Relaxed crystal structures

Al(SO4)F (P-1), relaxed in r2SCAN:
{"group": "P-1", "cell": {"a": 5.02, "b": 4.999, "c": 6.838, "alpha": 108.05, "beta": 107.12, "gamma": 96.83}, "sites": [["Al", "1a", 0, 0, 0], ["Al", "1b", 0, 0, 0.5], ["S", "2i", 0.355, 0.6655, 0.2421], ["O", "2i", 0.245, 0.3649, 0.09], ["O", "2i", 0.204, 0.7264, 0.4002], ["O", "2i", 0.339, 0.2958, 0.6417], ["O", "2i", 0.3177, 0.8608, 0.1179], ["F", "2i", 0.0596, 0.9079, 0.742]]}

Sr2CoAlO6 (Fm-3m), relaxed in r2SCAN:
{"group": "Fm-3m", "cell": {"a": 7.533}, "sites": [["Sr", "8c", 0.25, 0.25, 0.25], ["Al", "4a", 0, 0, 0], ["Co", "4b", 0.5, 0.5, 0.5], ["O", "24e", 0.252, 0, 0]]}

La2CuAlO6 (P21/c), relaxed in r2SCAN:
{"group": "P2_1/c", "cell": {"a": 7.618, "b": 5.449, "c": 5.401, "beta": 90.25}, "sites": [["Cu", "2a", 0, 0, 0], ["Al", "2b", 0.5, 0, 0], ["La", "4e", 0.2491, 0.4984, -0.0031], ["O", "4e", 0.2552, 0.9456, 0.0003], ["O", "4e", 0.0293, 0.2591, 0.2409], ["O", "4e", 0.4741, 0.2473, 0.2526]]}

SrLa7Al8O24 (Pm-3m), relaxed in r2SCAN:
{"group": "Pm-3m", "cell": {"a": 7.574}, "sites": [["Sr", "1a", 0, 0, 0], ["La", "1b", 0.5, 0.5, 0.5], ["La", "3c", 0, 0.5, 0.5], ["La", "3d", 0.5, 0, 0], ["Al", "8g", 0.2491, 0.2491, 0.2491], ["O", "12i", 0, 0.2532, 0.2532], ["O", "12j", 0.5, 0.2507, 0.2507]]}

SrLa3Al4O12 (Im-3m), relaxed in r2SCAN:
{"group": "Im-3m", "cell": {"a": 7.578}, "sites": [["Sr", "2a", 0, 0, 0], ["La", "6b", 0, 0.5, 0.5], ["Al", "8c", 0.25, 0.25, 0.25], ["O", "24h", 0, 0.2524, 0.2524]]}

BaLa3Al4O12 (Im-3m), relaxed in r2SCAN:
{"group": "Im-3m", "cell": {"a": 7.632}, "sites": [["Ba", "2a", 0, 0, 0], ["La", "6b", 0, 0.5, 0.5], ["Al", "8c", 0.25, 0.25, 0.25], ["O", "24h", 0, 0.2549, 0.2549]]}

SrLa7GaAl7O24 (R3), relaxed in r2SCAN:
{"group": "R3", "cell": {"a": 10.775, "c": 13.138}, "sites": [["Sr", "3a", 0, 0, 0.0005], ["La", "3a", 0, 0, 0.4998], ["La", "9b", 0.5001, 0.0015, 0], ["La", "9b", 0.4988, -0.0018, 0.5002], ["Ga", "3a", 0, 0, 0.2488], ["Al", "3a", 0, 0, 0.7511], ["Al", "9b", 0.5006, 0.0012, 0.2505], ["Al", "9b", 0.4995, -0.0011, 0.7497], ["O", "9b", 0.7332, -0.0014, -0.0019], ["O", "9b", 0.2413, 0.0021, 0.0017], ["O", "9b", 0.2311, 0.4969, 0.0026], ["O", "9b", 0.7384, 0.4993, -0.0001], ["O", "9b", 0.2645, 0.0013, 0.5022], ["O", "9b", 0.7642, -0.0023, 0.4986], ["O", "9b", 0.2612, 0.4981, 0.498], ["O", "9b", 0.7717, 0.5065, 0.5007]]}

SrLa2Al3O9 (P-3m1), relaxed in r2SCAN:
{"group": "P-3m1", "cell": {"a": 5.359, "c": 6.561}, "sites": [["Sr", "1a", 0, 0, 0], ["La", "2d", "1/3", "2/3", 0.6711], ["Al", "1b", 0, 0, 0.5], ["Al", "2d", "1/3", "2/3", 0.1664], ["O", "3e", 0.5, 0, 0], ["O", "6i", 0.1684, 0.8316, 0.337]]}

Sr2LaAl2O7 (I4/mmm), relaxed in r2SCAN:
{"group": "I4/mmm", "cell": {"a": 3.792, "c": 20.029}, "sites": [["La", "2b", 0, 0, 0.5], ["Sr", "4e", 0, 0, 0.3161], ["Al", "4e", 0, 0, 0.0969], ["O", "2a", 0, 0, 0], ["O", "8g", 0, 0.5, 0.0914], ["O", "4e", 0, 0, 0.1911]]}

SrLa2Al3O9 (P4/mmm), relaxed in r2SCAN:
{"group": "P4/mmm", "cell": {"a": 3.793, "c": 11.361}, "sites": [["Sr", "1a", 0, 0, 0], ["La", "2g", 0, 0, 0.3317], ["Al", "2h", 0.5, 0.5, 0.1644], ["Al", "1d", 0.5, 0.5, 0.5], ["O", "1c", 0.5, 0.5, 0], ["O", "2h", 0.5, 0.5, 0.334], ["O", "4i", 0, 0.5, 0.1719], ["O", "2e", 0, 0.5, 0.5]]}

SrLa2Al3O9 (Pm), relaxed in r2SCAN:
{"group": "Pm", "cell": {"a": 5.429, "b": 5.381, "c": 11.482, "beta": 89.86}, "sites": [["Sr", "1a", 0.52, 0, 0.985], ["Sr", "1b", 0.0193, 0.5, -0.0117], ["La", "1a", 0.5186, 0, 0.3461], ["La", "1b", 0.0172, 0.5, 0.3483], ["La", "1a", 0.5134, 0, 0.6763], ["La", "1b", 0.0112, 0.5, 0.6771], ["Al", "1a", -0.0057, 0, 0.162], ["Al", "1b", 0.5831, 0.5, 0.1631], ["Al", "1a", 0.0168, 0, 0.5028], ["Al", "1b", 0.5114, 0.5, 0.5112], ["Al", "1a", 0.0106, 0, 0.8383], ["Al", "1b", 0.5141, 0.5, 0.8358], ["O", "1a", 1.003, 0, 0.0005], ["O", "1b", 0.5004, 0.5, 0.0126], ["O", "2c", 0.3114, 0.1424, 0.1664], ["O", "2c", 0.8024, 0.2615, 0.1806], ["O", "1a", 1.0321, 0, 0.3398], ["O", "1b", 0.4629, 0.5, 0.312], ["O", "2c", 0.2682, 0.2523, 0.5055], ["O", "2c", 0.7604, 0.2561, 0.4932], ["O", "1a", -0.002, 0, 0.6651], ["O", "1b", 0.5258, 0.5, 0.6689], ["O", "2c", 0.2636, 0.2505, 0.8267], ["O", "2c", 0.7625, 0.2531, 0.8307]]}
